Relaxed structures from a DFT study of a Si dangling bond (backed by three Si) near the interface of HfO2/SiO2 on Si(001) (model 2)

They can include metastable forms and reference structures, such as a clean host or a free molecule. Learned potentials proposed many of the starting structures, and made any amorphous part.

A periodic cell (H7Hf66O260Si244, net moment 1 μB), relaxed in HSE06:
577
Lattice="10.8885 10.8885 0 -10.8885 10.8885 0 -0.2638 -0.329 39.0348" pbc="T T T"
O -2.935 7.977 0.213
O 7.953 7.977 0.213
O 2.733 8.067 0.281
O 2.732 18.955 0.282
O -8.215 13.46 0.371
O 2.673 13.46 0.371
Si 1.647 6.891 0.615
Si -1.87 9.169 0.57
Si 9.019 9.169 0.57
Si 1.646 17.78 0.615
Si -1.916 3.433 0.744
Si -4.052 6.876 0.683
Si 6.836 6.876 0.683
Si -9.307 12.309 0.741
Si 1.581 12.309 0.741
Si -3.53 12.509 0.656
Si 7.359 12.509 0.656
Si -1.916 14.321 0.744
Si -7.048 9.183 0.752
Si 3.84 9.183 0.752
Si -7.137 14.596 0.815
Si 3.752 14.596 0.815
Si -0.116 8.018 1.752
Si -0.117 18.907 1.752
Si -2.864 5.235 1.92
Si -5.421 13.4 1.87
Si 5.468 13.4 1.87
Si -2.865 16.123 1.921
Si -0.114 2.524 1.969
Si -8.219 10.722 2.049
Si 2.669 10.721 2.049
Si -0.114 13.413 1.969
Si 2.618 5.306 2.079
Si -5.524 8.025 2.089
Si 5.364 8.025 2.089
Si -2.798 10.751 2.053
Si 8.09 10.751 2.053
Si 2.617 16.195 2.079
Si -1.427 6.629 3.206
Si -1.428 17.517 3.206
Si 1.207 3.936 3.348
Si 1.214 9.336 3.268
Si -6.795 12.081 3.316
Si 4.094 12.081 3.316
Si -4.196 14.801 3.329
Si 1.206 14.824 3.348
Si 6.693 14.801 3.328
Si 1.214 20.225 3.268
Si 4.02 6.623 3.411
Si -4.193 9.425 3.404
Si 6.695 9.425 3.404
Si -1.369 12.028 3.394
Si 9.52 12.028 3.393
Si 4.02 17.512 3.41
Si -2.776 7.993 4.632
Si -8.223 13.454 4.636
Si 2.665 13.454 4.636
Si -2.777 18.881 4.632
Si -0.129 5.305 4.683
Si 2.599 8.005 4.665
Si -0.049 10.669 4.734
Si -2.793 13.436 4.663
Si 8.096 13.436 4.663
Si -5.526 16.133 4.734
Si 5.362 16.133 4.732
Si -0.129 16.193 4.683
Si 2.599 18.894 4.665
Si -0.049 21.558 4.734
Si -5.543 10.745 4.768
Si 5.346 10.745 4.768
Si -1.462 3.92 6.038
Si -4.143 6.635 6.018
Si 1.262 6.64 6.033
Si -9.562 12.073 6.018
Si 1.326 12.072 6.018
Si -1.463 14.808 6.039
Si -4.143 17.524 6.02
Si 1.261 17.529 6.033
Si -1.442 9.329 6.057
Si -6.931 9.355 6.052
Si 3.958 9.355 6.052
Si -4.148 12.104 6.062
Si 6.741 12.104 6.062
Si -6.902 14.792 6.069
Si 3.986 14.792 6.066
Si -1.443 20.218 6.057
Si -0.06 2.547 7.36
Si -2.812 5.28 7.402
Si 2.623 5.286 7.4
Si -5.537 7.981 7.372
Si -0.081 7.98 7.417
Si 5.351 7.981 7.374
Si -8.255 10.722 7.423
Si -2.806 10.714 7.399
Si 2.633 10.721 7.423
Si 8.082 10.715 7.399
Si -0.062 13.435 7.359
Si -5.51 13.452 7.422
Si 5.379 13.453 7.42
Si -2.812 16.168 7.404
Si 2.623 16.173 7.398
Si -0.081 18.869 7.416
Si 1.273 3.912 8.744
Si -4.175 9.334 8.735
Si 6.714 9.336 8.736
Si -6.87 12.074 8.75
Si -1.431 12.087 8.732
Si 4.019 12.074 8.748
Si 9.459 12.087 8.732
Si 1.272 14.8 8.742
Si -1.45 6.624 8.761
Si 3.992 6.639 8.766
Si 1.268 9.351 8.773
Si -4.158 14.825 8.786
Si 6.731 14.825 8.783
Si -1.449 17.513 8.761
Si 3.992 17.527 8.762
Si 1.268 20.24 8.773
Si -0.105 5.254 10.108
Si -2.814 7.983 10.111
Si 2.638 8.006 10.147
Si -5.525 10.695 10.088
Si -0.131 10.69 10.104
Si 5.365 10.699 10.089
Si -8.224 13.453 10.082
Si -2.749 13.472 10.119
Si 2.663 13.451 10.078
Si 8.141 13.474 10.117
Si -0.103 16.143 10.108
Si -5.537 16.175 10.137
Si 5.353 16.176 10.134
Si -2.813 18.872 10.112
Si 2.639 18.893 10.143
Si -0.13 21.579 10.104
Si -9.622 12.075 11.359
Si -4.126 12.058 11.379
Si 1.266 12.076 11.357
Si 6.765 12.062 11.378
Si -4.16 6.638 11.493
Si 1.228 6.623 11.453
Si -1.492 9.34 11.503
Si -6.868 9.371 11.498
Si 4.02 9.377 11.5
Si -6.872 14.788 11.487
Si 4.015 14.788 11.478
Si -4.16 17.527 11.493
Si 1.23 17.511 11.452
Si -1.491 20.228 11.505
Si -1.414 3.94 11.556
Si -1.413 14.828 11.555
Si -8.303 10.768 12.749
Si 0.023 2.515 12.806
Si 2.602 5.269 12.789
Si -2.857 10.744 12.834
Si 8.033 10.747 12.835
Si 2.585 10.776 12.754
Si -5.445 13.38 12.76
Si 0.025 13.403 12.806
Si 5.448 13.385 12.753
Si 2.604 16.16 12.782
Si -2.838 5.296 12.918
Si -0.148 7.945 12.852
Si -5.468 8.032 12.865
Si 5.426 8.041 12.862
Si -2.835 16.188 12.917
Si -0.146 18.832 12.852
Si -1.396 1.183 14.109
Si 3.996 6.645 14.079
Si 1.258 9.364 14.081
Si -6.922 12.127 14.076
Si -1.397 12.07 14.106
Si 3.972 12.14 14.076
Si 4.003 17.512 14.088
Si 1.262 20.247 14.082
Si 1.377 3.843 14.226
Si -4.143 14.698 14.225
Si 1.381 14.733 14.222
Si 6.733 14.701 14.227
Si -1.542 6.691 14.348
Si -4.224 9.479 14.309
Si 6.665 9.484 14.311
Si -1.541 17.579 14.349
Si -5.954 15.757 15.214
Si 4.963 15.782 15.303
Si -0.347 4.93 15.37
Si -8.082 8.169 15.362
Si 2.801 8.181 15.364
Si -0.239 10.539 15.427
Si -7.499 13.991 15.404
Si 3.396 14 15.413
Si -0.343 15.818 15.369
Si -0.236 21.426 15.426
Si -2.506 2.663 15.537
Si -6.013 10.536 15.528
Si 4.876 10.544 15.53
Si -2.499 13.548 15.539
Si -2.605 8.463 15.685
Si 8.284 8.463 15.685
O -1.463 3.863 15.897
O -7.015 9.292 15.891
O 3.868 9.304 15.891
O -1.455 14.748 15.897
O -1.356 9.468 15.997
O -1.354 20.356 15.996
O 2.08 7.479 16.64
H -10.474 11.17 16.606
H 0.411 11.173 16.606
O 2.081 18.364 16.641
O 0.442 5.352 16.708
H 5.269 16.134 16.718
O 0.445 16.238 16.708
O -2.829 12.784 16.938
O 8.053 12.787 16.937
O -5.83 11.286 16.973
O 5.058 11.291 16.975
O -7.089 13.595 16.974
O 3.795 13.595 16.982
O -3.319 8.324 17.172
O 7.569 8.326 17.172
Si 1.186 6.484 17.522
Si 1.186 17.371 17.523
Si -6.238 12.569 17.89
Si 4.65 12.57 17.897
O 0.019 7.357 18.211
O 0.019 18.244 18.211
Si -3.278 12.346 18.434
Si 7.61 12.347 18.434
O 2.131 5.639 18.534
O -3.31 10.709 18.499
O 7.577 10.71 18.499
O 2.131 16.525 18.536
Si -3.312 9.098 18.603
Si 7.577 9.1 18.603
O -4.802 12.948 18.584
O 6.085 12.95 18.589
O -6.986 7.421 19.076
O 3.903 7.422 19.075
O -7.294 12.373 19.133
O 3.593 12.373 19.138
O -2.006 8.593 19.429
O -6.75 9.953 19.391
O 4.141 9.954 19.393
O -2.004 19.484 19.428
O -2.242 2.027 19.546
O -4.571 8.544 19.493
O 6.319 8.544 19.493
O -2.242 12.915 19.547
Si -0.548 7.899 19.606
Si -0.548 18.788 19.606
Si 3.071 6.185 19.712
Si 3.071 17.072 19.713
Si -6.143 8.544 19.87
Si 4.747 8.544 19.871
Si -7.26 11.215 20.228
Si 3.628 11.214 20.232
O 4.17 5.161 20.263
O 0.564 8.779 20.306
O 4.169 16.049 20.264
O 0.565 19.667 20.305
O -0.422 3.797 20.576
O -0.929 6.597 20.562
O -0.423 14.686 20.576
O -0.93 17.486 20.562
Si -1.243 2.394 20.806
O -4.115 5.797 20.775
Si -1.243 13.282 20.807
O -4.115 16.686 20.775
O 2.02 6.574 20.911
O -8.669 10.778 20.949
O 2.019 17.462 20.912
O -0.159 1.149 20.997
O 2.219 10.775 20.951
O -0.159 12.038 20.998
Si -5.477 15.999 21.294
Si 5.412 15.999 21.295
O -6.648 8.374 21.419
O 4.242 8.374 21.42
O -6.305 11.561 21.468
O 4.582 11.561 21.473
Hf -2.633 6.711 21.691
Hf 1.953 8.511 21.726
O -5.319 14.452 21.684
O 5.571 14.452 21.684
Hf -2.633 17.6 21.692
Hf 1.954 19.4 21.726
Hf 0.239 5.241 21.826
O -3.903 10.474 21.751
O 6.985 10.474 21.752
Hf 0.239 16.13 21.826
Si -9.877 11.436 21.923
Si 1.011 11.436 21.924
O -2.112 2.441 22.183
O -2.112 13.329 22.183
O -1.796 8.654 22.264
O -1.795 19.543 22.263
Si -5.213 11.102 22.523
Si 5.676 11.102 22.525
O -4.076 7.949 22.639
O 6.813 7.95 22.64
Si -3.207 9.35 22.698
Si 7.682 9.351 22.699
O -10.21 10.022 22.7
O 0.677 10.022 22.701
O -1.696 5.448 22.795
O -5.813 5.752 22.805
O 5.075 5.752 22.805
O -1.695 16.336 22.796
O -9.234 12.478 22.929
O 1.654 12.478 22.93
O 0.572 7.364 22.981
O 0.572 18.253 22.981
O -0.009 3.724 23.078
O 2.027 5.026 23.134
O -0.009 14.612 23.078
O 2.027 15.915 23.134
O -7.971 8.185 23.526
O 2.917 8.185 23.526
O -4.837 12.372 23.469
O 6.052 12.372 23.471
Hf -5.97 7.724 23.634
Hf 4.918 7.724 23.634
Hf -5.484 14.424 23.62
Hf 5.404 14.424 23.621
O -5.526 9.97 23.671
O 5.364 9.97 23.672
Hf -1.775 3.325 23.924
Hf -1.775 14.214 23.924
Hf -0.506 8.858 24.042
Hf -0.506 19.747 24.042
Hf 1.613 3.195 24.13
O -2.816 10.02 24.117
O 8.074 10.022 24.116
Hf 1.614 14.084 24.13
O -3.69 3.982 24.277
O -7.21 13.707 24.323
O 3.679 13.707 24.324
O -3.69 14.87 24.276
Hf 1.96 6.564 24.476
Hf 1.96 17.452 24.476
O -1.929 7.72 24.981
O -1.928 18.609 24.98
O -0.13 2.414 25.213
O 3.818 6.555 25.187
Hf -4.21 11.284 25.239
Hf 6.679 11.284 25.24
O -0.13 13.302 25.213
O 3.818 17.443 25.187
O -4.745 7.518 25.287
O 6.144 7.517 25.287
O -2.621 12.747 25.269
O 8.268 12.747 25.27
O 0.653 5.228 25.369
O 0.057 10.247 25.437
O 0.653 16.117 25.368
O 0.058 21.135 25.436
O 0.658 7.827 25.616
O 0.658 18.715 25.616
O -1.792 4.484 25.91
O -5.667 15.266 25.862
O 5.222 15.266 25.862
O -1.793 15.372 25.91
O 2.044 3.335 26.149
Hf -0.913 6.34 26.132
O -5.061 12.856 26.14
O 5.828 12.856 26.141
O 2.044 14.223 26.149
Hf -0.913 17.228 26.131
Hf -1.081 0.834 26.298
Hf -1.081 11.723 26.298
Hf -3.714 3.603 26.399
Hf -3.371 8.563 26.429
Hf 7.517 8.563 26.429
Hf -6.963 13.641 26.423
Hf 3.925 13.641 26.423
Hf -3.714 14.491 26.399
O -5.18 10.044 26.45
O 5.709 10.044 26.451
O -2.676 10.493 26.559
O 8.213 10.493 26.559
Hf -5.716 6.298 26.768
Hf 5.173 6.298 26.768
Hf 0.223 3.707 27.029
Hf 0.223 14.595 27.029
O -7.794 8.799 27.234
O 3.094 8.8 27.234
Hf -9.692 9.422 27.174
Hf 1.197 9.422 27.174
O -7.54 11.872 27.273
O 3.348 11.872 27.273
O -4.045 5.231 27.535
O -1.912 7.562 27.48
O -4.045 16.119 27.535
O -1.912 18.45 27.48
O -1.151 2.323 27.689
O -1.151 13.212 27.689
O -4.597 7.774 27.832
O 6.292 7.773 27.833
O 0.071 0.061 27.892
O -0.196 5.537 27.872
O 0.071 10.949 27.892
O -0.196 16.426 27.872
Hf -6.399 10.132 28.139
Hf 4.489 10.132 28.139
O 3.834 6.211 28.262
O -3.653 13.687 28.307
O 7.236 13.687 28.307
O -7.015 14.399 28.329
O 3.873 14.399 28.329
O 3.834 17.1 28.262
O 1.114 2.724 28.539
O 0.748 7.996 28.48
O 1.114 13.612 28.539
O 0.748 18.884 28.48
O -4.424 10.126 29.08
O 6.464 10.125 29.081
O -8.57 10.03 29.212
O 2.319 10.03 29.212
Hf -7.988 12.791 29.183
Hf 2.9 12.791 29.183
Hf -0.965 7.113 29.303
Hf -8.166 7.727 29.286
Hf 2.722 7.727 29.286
Hf -0.965 18.001 29.303
O -6.278 11.732 29.44
O 4.61 11.732 29.44
Hf -0.371 1.378 29.457
Hf -3.72 4.492 29.526
Hf -0.371 12.267 29.457
Hf -3.72 15.381 29.526
O -6.421 8.616 29.639
O 4.467 8.616 29.64
Hf -4.28 12.162 29.58
Hf 6.608 12.162 29.581
O -2.271 11.656 29.662
O 8.618 11.656 29.662
O -2.017 5.442 29.767
O -2.017 16.33 29.766
Hf -4.473 8.138 29.865
Hf 6.416 8.138 29.865
Hf 4.135 4.794 30.019
O -4.951 6.037 29.993
O 5.938 6.037 29.993
Hf 4.135 15.682 30.019
O -2.337 8.428 30.078
O -2.337 19.316 30.078
O -5.236 14.093 30.267
O 5.653 14.093 30.267
O 2.72 6.052 30.537
O -9.376 12.14 30.498
O 1.512 12.14 30.498
O 2.72 16.94 30.537
O 2.9 3.283 30.817
O -0.383 10.487 30.817
O 10.505 10.487 30.817
O 2.9 14.172 30.817
O -0.39 2.842 31.047
O -0.163 6.427 31.012
O -0.39 13.73 31.048
O -0.163 17.316 31.012
O 1.809 8.228 31.106
O 1.809 19.117 31.106
Hf -9.253 10.197 31.201
Hf 1.635 10.197 31.202
Hf -2.362 10.314 31.262
Hf 8.526 10.314 31.261
O -3.039 3.794 31.368
O -3.039 14.682 31.368
O -3.886 11.994 31.518
O 7.003 11.995 31.518
Hf -1.191 4.707 31.584
Hf -1.191 15.596 31.584
O -4.104 9.175 31.68
O 6.784 9.175 31.68
Hf 1.385 2.727 32.03
Hf 1.385 13.615 32.03
O -7.512 10.386 32.085
O 3.376 10.386 32.085
O -5.932 15.65 32.143
O 4.957 15.65 32.143
Hf 1.547 6.527 32.267
Hf -4.75 13.767 32.321
Hf 6.139 13.767 32.321
Hf 1.547 17.416 32.267
O 0.798 4.579 32.493
O 0.798 15.468 32.493
O -5.536 7.444 32.644
O 5.353 7.444 32.644
O -9.744 11.645 32.926
O 1.144 11.645 32.926
O -6.217 12.523 32.874
O 4.672 12.523 32.874
Si -4.708 8.75 33.137
Si 6.181 8.75 33.137
Si -6.149 6.016 33.18
Si 4.739 6.016 33.18
O -2.033 10.342 33.235
O 8.855 10.342 33.235
O -1.879 5.36 33.297
Si -6.693 11.049 33.291
Si 4.195 11.049 33.291
O -1.879 16.249 33.297
O 3.172 6.226 33.379
O 3.172 17.114 33.379
O 0.576 7.59 33.616
O 0.576 18.478 33.616
O -5.561 9.975 33.751
O 5.327 9.975 33.751
O -3.492 8.439 34.169
O 7.397 8.439 34.17
O -4.331 14.214 34.187
O 6.558 14.214 34.187
O 1.594 2.629 34.403
Si -9.206 11.826 34.443
Si 1.682 11.826 34.443
O 1.594 13.518 34.403
O -5.277 5.764 34.504
O 5.611 5.764 34.504
Si -2.342 9.535 34.605
Si 8.547 9.535 34.605
O -7.718 11.256 34.573
O 3.17 11.257 34.573
Si -1.647 5.14 34.866
Si -1.647 16.028 34.866
O -0.695 3.815 35.027
O -0.694 14.704 35.027
Si 0.03 7.639 35.114
Si 0.03 18.528 35.114
Si -4.493 4.541 35.212
O -0.98 8.903 35.232
Si -4.493 15.43 35.212
O -0.98 19.791 35.232
O -0.865 6.363 35.54
O -0.865 17.252 35.54
Si 0.803 3.569 35.55
O -10.12 11.293 35.649
O 0.769 11.293 35.649
Si 0.803 14.458 35.55
O -3.013 4.969 35.698
O -3.013 15.858 35.698
O 1.628 4.906 35.788
O -2.983 10.394 35.838
O 7.905 10.394 35.838
O 1.628 15.794 35.788
O 1.321 7.542 36.129
O 1.321 18.43 36.129
O -5.404 15.145 36.514
O 5.485 15.145 36.514
Si 1.926 6.172 36.77
Si 1.926 17.06 36.77
O 0.736 2.661 36.882
O 0.735 13.55 36.882
Si 0.241 1.122 37.013
O 3.543 6.176 36.959
Si 0.241 12.01 37.013
O 3.543 17.065 36.959
O -1.356 1.066 37.114
O -1.356 11.954 37.114
Si -2.536 10.859 37.313
Si 8.353 10.859 37.313
Si 4.686 5.183 37.562
Si 4.686 16.071 37.562
O -3.759 11.562 38.137
O 7.13 11.562 38.137
O 1.145 5.888 38.177
O -1.903 9.636 38.193
O 8.985 9.636 38.192
O 1.145 16.776 38.177
O -10.019 11.341 38.334
O 0.869 11.341 38.334
H -1.805 3.49 38.394
O -5.127 6.057 38.395
O 5.761 6.057 38.395
H -1.805 14.379 38.394
O 3.952 4.11 38.495
O 3.952 14.999 38.495
H -6.686 9.447 38.577
H 4.203 9.447 38.577
